Relaxed surfaces of Sc5GeS5 (C2/m)

Miller indices refer to the conventional cell with roughly a = 11.8 Å, b = 5.3 Å, c = 7.4 Å, beta = 108.3°. A slab's termination, or an adsorbate's site, needn't be the most stable one. Unless it was free, the lattice is the bulk crystal's, which may come from another functional.

A (010) slab with O added as an adsorbate (Ge3OS15Sc15), relaxed in RPBE with the first 22 atoms held:
34
Lattice="7.5282 0 0 3.7578 11.302 0 0 0 20.2196" pbc="T T F"
S 3.764 0 5.907
Ge 0 0 5.99
S 3.704 3.691 6.162
S 7.619 3.681 6.18
S 3.667 7.621 6.18
S 7.582 7.611 6.162
Sc 1.921 1.836 6.35
Sc 5.647 1.899 6.328
Sc 1.879 5.651 6.288
Sc 5.639 9.403 6.328
Sc 9.365 9.466 6.35
Sc 0 0 8.86
S 1.868 1.894 8.86
S 5.657 1.909 8.86
Sc 3.83 3.811 8.86
Sc 7.479 3.825 8.86
Ge 1.879 5.651 8.86
S 5.643 5.651 8.86
Sc 3.807 7.477 8.86
Sc 7.456 7.491 8.86
S 5.629 9.393 8.86
S 9.418 9.408 8.86
Sc 2.373 1.315 11.265
Sc 1.952 5.753 11.443
Sc 5.693 9.31 11.368
Sc 8.965 9.822 11.387
O 7.111 10.83 11.357
Sc 5.971 2.209 11.465
S 3.764 3.498 11.539
S 7.84 3.748 11.523
S 3.608 7.685 11.516
S 7.608 7.616 11.571
Ge 3.853 11.274 11.655
S 5.868 0.316 13.145

A (010) slab with O added as an adsorbate (Ge3OS15Sc15), relaxed in RPBE with the first 22 atoms held:
34
Lattice="7.5282 0 0 3.7578 11.302 0 0 0 20.2196" pbc="T T F"
S 3.764 0 5.907
Ge 0 0 5.99
S 3.704 3.691 6.162
S 7.619 3.681 6.18
S 3.667 7.621 6.18
S 7.582 7.611 6.162
Sc 1.921 1.836 6.35
Sc 5.647 1.899 6.328
Sc 1.879 5.651 6.288
Sc 5.639 9.403 6.328
Sc 9.365 9.466 6.35
Sc 0 0 8.86
S 1.868 1.894 8.86
S 5.657 1.909 8.86
Sc 3.83 3.811 8.86
Sc 7.479 3.825 8.86
Ge 1.879 5.651 8.86
S 5.643 5.651 8.86
Sc 3.807 7.477 8.86
Sc 7.456 7.491 8.86
S 5.629 9.393 8.86
S 9.418 9.408 8.86
Sc 2.034 1.926 11.356
Sc 5.513 1.988 11.385
Sc 9.316 5.68 11.425
S 3.697 7.39 11.405
S 7.611 3.685 11.518
Sc 5.475 9.431 11.522
Sc 9.579 9.446 11.491
S 3.715 3.787 11.569
S 7.616 7.708 11.562
Ge 7.519 0.287 11.736
S 3.771 0.058 11.879
O 3.783 9.896 12.617

A (010) slab with CO added as an adsorbate (CGe3OS15Sc15), relaxed in RPBE with the first 22 atoms held:
35
Lattice="7.5282 0 0 3.7578 11.302 0 0 0 20.2196" pbc="T T F"
S 3.764 0 5.907
Ge 0 0 5.99
S 3.704 3.691 6.162
S 7.619 3.681 6.18
S 3.667 7.621 6.18
S 7.582 7.611 6.162
Sc 1.921 1.836 6.35
Sc 5.647 1.899 6.328
Sc 1.879 5.651 6.288
Sc 5.639 9.403 6.328
Sc 9.365 9.466 6.35
Sc 0 0 8.86
S 1.868 1.894 8.86
S 5.657 1.909 8.86
Sc 3.83 3.811 8.86
Sc 7.479 3.825 8.86
Ge 1.879 5.651 8.86
S 5.643 5.651 8.86
Sc 3.807 7.477 8.86
Sc 7.456 7.491 8.86
S 5.629 9.393 8.86
S 9.418 9.408 8.86
Sc 1.923 1.832 11.37
Sc 5.645 1.901 11.391
Sc 5.64 9.401 11.391
Sc 9.363 9.471 11.37
S 3.719 3.672 11.546
S 7.607 3.659 11.528
Sc 9.406 5.652 11.486
S 3.678 7.643 11.528
S 7.566 7.631 11.545
Ge 0 0 11.719
S 3.764 0 11.819
C 9.399 5.665 13.878
O 9.394 5.676 15.024

A (010) slab with CO added as an adsorbate (CGe3OS15Sc15), relaxed in RPBE with the first 22 atoms held:
35
Lattice="7.5282 0 0 3.7578 11.302 0 0 0 20.2196" pbc="T T F"
S 3.764 0 5.907
Ge 0 0 5.99
S 3.704 3.691 6.162
S 7.619 3.681 6.18
S 3.667 7.621 6.18
S 7.582 7.611 6.162
Sc 1.921 1.836 6.35
Sc 5.647 1.899 6.328
Sc 1.879 5.651 6.288
Sc 5.639 9.403 6.328
Sc 9.365 9.466 6.35
Sc 0 0 8.86
S 1.868 1.894 8.86
S 5.657 1.909 8.86
Sc 3.83 3.811 8.86
Sc 7.479 3.825 8.86
Ge 1.879 5.651 8.86
S 5.643 5.651 8.86
Sc 3.807 7.477 8.86
Sc 7.456 7.491 8.86
S 5.629 9.393 8.86
S 9.418 9.408 8.86
Sc 1.925 1.855 11.372
Sc 5.642 1.912 11.389
Sc 9.407 5.659 11.433
Sc 5.657 9.394 11.384
S 7.62 3.691 11.536
S 3.702 7.6 11.527
S 7.574 7.598 11.544
Sc 9.385 9.459 11.458
S 3.709 3.701 11.558
Ge 0.017 0.015 11.742
S 3.76 0.023 11.773
C 9.766 9.685 13.761
O 9.991 9.823 14.882
